Relaxed structures from a DFT study of CH2F2 adsorbed on α-cristobalite SiO2(101) with 4.9 single silanols per nm²

They can include metastable forms and reference structures, such as a clean host or a free molecule. Learned potentials proposed many of the starting structures, and made any amorphous part.

A slab (CF2H18O64Si32), relaxed in r2SCAN+rVV10 with the first 40 atoms held:
117
Lattice="12.8567 0 0 -2.0524 12.6918 0 0 0 25" pbc="T T F"
H 7.08 2.814 5
H 3.353 5.987 5
H -0.375 9.16 5
H 8.755 12.333 5
H 1.73 0.184 5.474
H 10.859 3.357 5.474
H 7.132 6.53 5.474
H 3.405 9.703 5.474
O 5.86 1.102 6.332
O 2.133 4.275 6.332
O 11.262 7.448 6.332
O 7.535 10.621 6.332
Si 6.589 2.542 6.355
Si 2.862 5.715 6.355
Si -0.866 8.888 6.355
Si 8.264 12.061 6.355
Si 2.254 0.294 6.843
O 9.267 0.518 6.773
Si 11.383 3.467 6.843
O 5.539 3.691 6.773
Si 7.656 6.64 6.843
O 1.812 6.864 6.773
Si 3.929 9.813 6.843
O 10.941 10.037 6.773
O 0 2.816 6.898
O 9.129 5.989 6.898
O 5.402 9.162 6.898
O 1.675 12.335 6.898
Si 5.232 0.017 7.345
O 2.383 1.84 7.29
Si 1.505 3.19 7.345
O 11.512 5.013 7.29
Si 10.634 6.363 7.345
O 7.785 8.186 7.29
Si 6.907 9.536 7.345
O 4.058 11.358 7.29
O 7.806 2.577 7.414
O 4.078 5.75 7.414
O 0.351 8.923 7.414
O 9.48 12.096 7.414
Si 9.105 1.718 7.853
O 10.407 2.674 7.864
Si 5.379 4.891 7.852
O 6.679 5.849 7.864
Si 1.652 8.066 7.851
O 2.953 9.022 7.863
Si 10.78 11.237 7.852
O -0.775 12.194 7.863
O 5.261 0.665 8.819
O 1.497 3.827 8.831
O 10.646 7.011 8.819
O 6.922 10.18 8.823
O 8.91 1.137 9.347
O 5.194 4.31 9.349
O 10.594 10.65 9.345
O 1.479 7.497 9.354
O 9.18 5.366 10.249
O 1.718 11.723 10.229
Si 4.573 0.436 10.254
O 0.05 2.21 10.307
Si 0.841 3.621 10.29
Si 9.967 6.781 10.259
O 5.455 8.545 10.259
Si 6.248 9.959 10.267
O 3.569 1.66 10.566
O -0.151 4.848 10.635
O 8.953 7.996 10.583
O 5.236 11.173 10.595
Si 9.387 1.358 10.88
Si 5.668 4.535 10.882
Si 1.944 7.738 10.887
Si 11.063 10.881 10.879
O 10.849 0.732 11.127
O 7.135 3.928 11.149
O -0.322 10.273 11.139
O 9.514 2.928 11.23
O 5.779 6.106 11.235
O 3.406 7.114 11.175
O 2.07 9.307 11.236
O -1.674 12.451 11.222
O 5.724 0.455 11.391
Si 12.389 1.124 11.403
O 2.028 3.642 11.395
Si 8.686 4.304 11.379
O 11.127 6.814 11.383
Si 4.961 7.487 11.387
O 7.407 9.979 11.396
Si 1.22 10.674 11.369
Si 3.341 2.76 11.733
Si 8.732 9.114 11.738
Si 5 12.293 11.745
O 8.321 0.598 11.833
O 4.605 3.771 11.838
Si -0.397 5.986 11.77
O 0.886 6.972 11.841
O 10.007 10.103 11.829
O 8.925 4.963 12.849
O 1.451 11.36 12.829
O 12.558 1.72 12.899
O 5.206 8.123 12.866
O 3.025 2.026 13.149
H 2.857 5.551 13.148
H 0.598 1.838 13.234
H 9.819 4.886 13.208
O -0.752 5.346 13.213
H 6.123 8.113 13.175
O 8.373 8.391 13.154
H 2.35 11.297 13.181
O 4.641 11.579 13.163
H 3.351 1.128 13.274
H 8.829 7.571 13.37
H 5.094 10.762 13.391
H -0.041 4.96 13.738
C 2.723 5.455 14.225
F 1.676 4.58 14.452
F 2.37 6.653 14.742
H 3.594 5.068 14.754

A slab (CF2H18O64Si32), relaxed in r2SCAN+rVV10 with the first 40 atoms held:
117
Lattice="12.8567 0 0 -2.0524 12.6918 0 0 0 25" pbc="T T F"
H 7.08 2.814 5
H 3.353 5.987 5
H -0.375 9.16 5
H 8.755 12.333 5
H 1.73 0.184 5.474
H 10.859 3.357 5.474
H 7.132 6.53 5.474
H 3.405 9.703 5.474
O 5.86 1.102 6.332
O 2.133 4.275 6.332
O 11.262 7.448 6.332
O 7.535 10.621 6.332
Si 6.589 2.542 6.355
Si 2.862 5.715 6.355
Si -0.866 8.888 6.355
Si 8.264 12.061 6.355
Si 2.254 0.294 6.843
O 9.267 0.518 6.773
Si 11.383 3.467 6.843
O 5.539 3.691 6.773
Si 7.656 6.64 6.843
O 1.812 6.864 6.773
Si 3.929 9.813 6.843
O 10.941 10.037 6.773
O 0 2.816 6.898
O 9.129 5.989 6.898
O 5.402 9.162 6.898
O 1.675 12.335 6.898
Si 5.232 0.017 7.345
O 2.383 1.84 7.29
Si 1.505 3.19 7.345
O 11.512 5.013 7.29
Si 10.634 6.363 7.345
O 7.785 8.186 7.29
Si 6.907 9.536 7.345
O 4.058 11.358 7.29
O 7.806 2.577 7.414
O 4.078 5.75 7.414
O 0.351 8.923 7.414
O 9.48 12.096 7.414
Si 9.107 1.72 7.852
O 10.408 2.676 7.863
Si 5.378 4.891 7.852
O 6.679 5.848 7.863
Si 1.65 8.064 7.852
O 2.952 9.02 7.863
Si 10.781 11.237 7.851
O -0.776 12.195 7.864
O 5.244 0.666 8.819
O 1.519 3.833 8.824
O 10.663 7.01 8.819
O 6.899 10.174 8.831
O 5.191 4.305 9.346
O 1.454 7.484 9.347
O 10.597 10.657 9.349
O 8.933 1.15 9.355
O 9.172 5.375 10.23
O 1.725 11.713 10.248
Si 4.563 0.437 10.258
O 0.048 2.2 10.258
Si 0.843 3.613 10.267
Si 9.975 6.781 10.254
O 5.451 8.555 10.305
Si 6.242 9.966 10.29
O 3.548 1.651 10.581
O -0.167 4.828 10.593
O 8.969 8.005 10.566
O 5.251 11.194 10.635
Si 9.396 1.39 10.89
Si 5.659 4.536 10.88
Si 1.931 7.705 10.88
Si 11.07 10.883 10.882
O 7.131 3.928 11.141
O 3.393 7.079 11.128
O 10.858 0.767 11.179
O 9.521 2.959 11.239
O 5.779 6.106 11.225
O 2.058 9.275 11.23
O -0.32 10.277 11.152
O -1.676 12.454 11.236
O 5.724 0.472 11.38
Si 12.413 1.142 11.389
O 2.002 3.632 11.396
Si 8.674 4.327 11.37
O 11.125 6.8 11.391
Si 4.933 7.471 11.403
O 7.428 9.986 11.395
Si 1.232 10.652 11.379
Si 3.327 2.768 11.737
Si -0.404 5.947 11.744
Si 8.744 9.105 11.732
O 8.338 0.623 11.844
O 4.602 3.758 11.828
O 0.865 6.944 11.833
O 10.006 10.118 11.836
Si 5.001 12.331 11.769
O 8.906 5.015 12.83
O 1.473 11.312 12.848
O -0.198 1.781 12.865
O 5.102 8.071 12.897
O 8.432 8.374 13.15
H 0.719 1.767 13.177
O 2.97 2.043 13.152
H 9.805 4.953 13.181
O -0.761 5.231 13.162
H 5.998 8.189 13.234
H 2.37 11.241 13.202
O 4.636 11.691 13.21
H 8.208 11.852 13.175
H 8.754 7.474 13.274
H 3.424 1.221 13.365
H -0.31 4.412 13.387
H 5.338 11.281 13.73
C 8.091 11.706 14.248
F 7.023 10.85 14.453
H 8.96 11.267 14.74
F 9.835 0.194 14.831

A slab (CF2H18O64Si32), relaxed in r2SCAN+rVV10 with the first 40 atoms held:
117
Lattice="12.8567 0 0 -2.0524 12.6918 0 0 0 25" pbc="T T F"
H 7.08 2.814 5
H 3.353 5.987 5
H -0.375 9.16 5
H 8.755 12.333 5
H 1.73 0.184 5.474
H 10.859 3.357 5.474
H 7.132 6.53 5.474
H 3.405 9.703 5.474
O 5.86 1.102 6.332
O 2.133 4.275 6.332
O 11.262 7.448 6.332
O 7.535 10.621 6.332
Si 6.589 2.542 6.355
Si 2.862 5.715 6.355
Si -0.866 8.888 6.355
Si 8.264 12.061 6.355
Si 2.254 0.294 6.843
O 9.267 0.518 6.773
Si 11.383 3.467 6.843
O 5.539 3.691 6.773
Si 7.656 6.64 6.843
O 1.812 6.864 6.773
Si 3.929 9.813 6.843
O 10.941 10.037 6.773
O 0 2.816 6.898
O 9.129 5.989 6.898
O 5.402 9.162 6.898
O 1.675 12.335 6.898
Si 5.232 0.017 7.345
O 2.383 1.84 7.29
Si 1.505 3.19 7.345
O 11.512 5.013 7.29
Si 10.634 6.363 7.345
O 7.785 8.186 7.29
Si 6.907 9.536 7.345
O 4.058 11.358 7.29
O 7.806 2.577 7.414
O 4.078 5.75 7.414
O 0.351 8.923 7.414
O 9.48 12.096 7.414
Si 9.107 1.72 7.852
O 10.408 2.676 7.863
Si 5.378 4.891 7.852
O 6.679 5.848 7.863
Si 1.65 8.064 7.852
O 2.952 9.02 7.863
Si 10.781 11.237 7.851
O -0.776 12.195 7.864
O 5.244 0.665 8.819
O 1.52 3.834 8.823
O 10.663 7.01 8.819
O 6.899 10.173 8.831
O 5.192 4.304 9.345
O 1.454 7.484 9.347
O 10.597 10.657 9.349
O 8.933 1.151 9.355
O 9.173 5.375 10.229
O 1.727 11.711 10.25
Si 4.565 0.435 10.259
O 0.053 2.198 10.257
Si 0.846 3.612 10.266
Si 9.976 6.781 10.254
O 5.452 8.555 10.306
Si 6.243 9.966 10.291
O 3.55 1.649 10.583
O -0.166 4.826 10.594
O 8.97 8.004 10.568
O 5.252 11.193 10.637
Si 9.398 1.391 10.889
Si 5.661 4.535 10.88
Si 1.932 7.704 10.88
Si 11.071 10.882 10.882
O 7.132 3.927 11.14
O 3.394 7.077 11.127
O -0.319 10.274 11.15
O 10.861 0.767 11.176
O 9.524 2.96 11.238
O 5.78 6.105 11.224
O 2.058 9.273 11.232
O -1.675 12.452 11.237
O 5.726 0.469 11.383
Si 12.415 1.142 11.387
O 2.004 3.631 11.396
Si 8.675 4.327 11.369
O 11.126 6.799 11.391
Si 4.933 7.47 11.403
O 7.43 9.985 11.396
Si 1.232 10.65 11.38
Si 3.329 2.767 11.738
Si -0.403 5.945 11.745
Si 8.744 9.104 11.733
O 8.342 0.624 11.843
O 4.604 3.757 11.829
O 0.866 6.942 11.833
O 10.007 10.117 11.837
Si 5.005 12.331 11.771
O 8.906 5.014 12.829
O 1.47 11.309 12.849
O -0.196 1.782 12.864
O 5.101 8.067 12.898
H 0.72 1.767 13.177
O 2.971 2.044 13.154
H 9.805 4.953 13.181
O -0.76 5.229 13.162
H 5.996 8.187 13.236
O 8.431 8.373 13.151
H 2.365 11.234 13.208
O 4.648 11.692 13.214
H 8.24 11.875 13.153
H 8.753 7.473 13.275
H 3.425 1.223 13.368
H -0.313 4.407 13.384
H 5.357 11.299 13.737
C 8.128 11.751 14.23
F 7.06 10.9 14.456
H 8.998 11.322 14.728
F 9.874 0.251 14.79

A slab (CF2H18O64Si32), relaxed in r2SCAN+rVV10 with the first 40 atoms held:
117
Lattice="12.8567 0 0 -2.0524 12.6918 0 0 0 25" pbc="T T F"
H 7.08 2.814 5
H 3.353 5.987 5
H -0.375 9.16 5
H 8.755 12.333 5
H 1.73 0.184 5.474
H 10.859 3.357 5.474
H 7.132 6.53 5.474
H 3.405 9.703 5.474
O 5.86 1.102 6.332
O 2.133 4.275 6.332
O 11.262 7.448 6.332
O 7.535 10.621 6.332
Si 6.589 2.542 6.355
Si 2.862 5.715 6.355
Si -0.866 8.888 6.355
Si 8.264 12.061 6.355
Si 2.254 0.294 6.843
O 9.267 0.518 6.773
Si 11.383 3.467 6.843
O 5.539 3.691 6.773
Si 7.656 6.64 6.843
O 1.812 6.864 6.773
Si 3.929 9.813 6.843
O 10.941 10.037 6.773
O 0 2.816 6.898
O 9.129 5.989 6.898
O 5.402 9.162 6.898
O 1.675 12.335 6.898
Si 5.232 0.017 7.345
O 2.383 1.84 7.29
Si 1.505 3.19 7.345
O 11.512 5.013 7.29
Si 10.634 6.363 7.345
O 7.785 8.186 7.29
Si 6.907 9.536 7.345
O 4.058 11.358 7.29
O 7.806 2.577 7.414
O 4.078 5.75 7.414
O 0.351 8.923 7.414
O 9.48 12.096 7.414
Si 1.649 8.065 7.848
Si 9.108 1.72 7.851
O 10.409 2.677 7.862
Si 5.378 4.892 7.853
O 6.679 5.848 7.863
O 2.953 9.018 7.866
Si 10.776 11.237 7.851
O -0.773 12.188 7.865
O 5.256 0.626 8.839
O 1.542 3.835 8.821
O 10.673 7.008 8.821
O 6.908 10.169 8.83
O 1.435 7.488 9.343
O 10.548 10.667 9.344
O 8.936 1.155 9.353
O 5.189 4.319 9.352
O 0.149 2.113 10.22
O 9.205 5.339 10.208
Si 4.625 0.393 10.303
Si 0.888 3.553 10.263
Si 10 6.749 10.258
O 5.475 8.528 10.294
Si 6.269 9.942 10.292
O 1.773 11.675 10.318
O 3.61 1.609 10.627
O -0.164 4.728 10.609
O 8.988 7.952 10.604
O 5.267 11.156 10.648
Si 9.435 1.378 10.879
Si 5.679 4.528 10.883
Si 1.925 7.664 10.871
Si 11.063 10.834 10.87
O -0.325 10.184 11.02
O 10.906 0.76 11.112
O 7.153 3.914 11.11
O 3.398 7.046 11.079
O 9.555 2.946 11.252
O 5.792 6.094 11.261
O 2.038 9.218 11.305
O -1.647 12.391 11.282
O 5.786 0.417 11.424
Si 12.458 1.096 11.367
O 2.048 3.597 11.39
Si 8.695 4.306 11.354
O 11.16 6.733 11.389
Si 4.93 7.454 11.382
O 7.454 9.946 11.39
Si 1.194 10.597 11.375
Si -0.383 5.863 11.744
O 8.387 0.62 11.838
Si 3.372 2.742 11.759
O 4.638 3.744 11.842
O 0.895 6.855 11.827
Si 8.756 9.066 11.76
O 10.037 10.053 11.845
Si 5.086 12.291 11.8
O -0.173 1.807 12.819
O 8.897 5.014 12.811
O 1.364 11.291 12.84
O 5.01 8.084 12.879
H 0.727 1.756 13.17
O 3.014 2.045 13.186
H 9.782 4.945 13.191
O -0.688 5.154 13.18
H 5.887 8.253 13.244
O 8.42 8.336 13.172
H -0.406 4.237 13.279
H 8.695 7.418 13.274
O 4.992 11.647 13.278
H 3.489 1.24 13.419
H 4.354 10.943 13.419
H 1.133 10.725 13.586
H 2.568 7.99 13.896
F 0.797 8.882 14.247
C 1.748 7.95 14.615
H 1.254 6.981 14.678
F 2.212 8.31 15.835
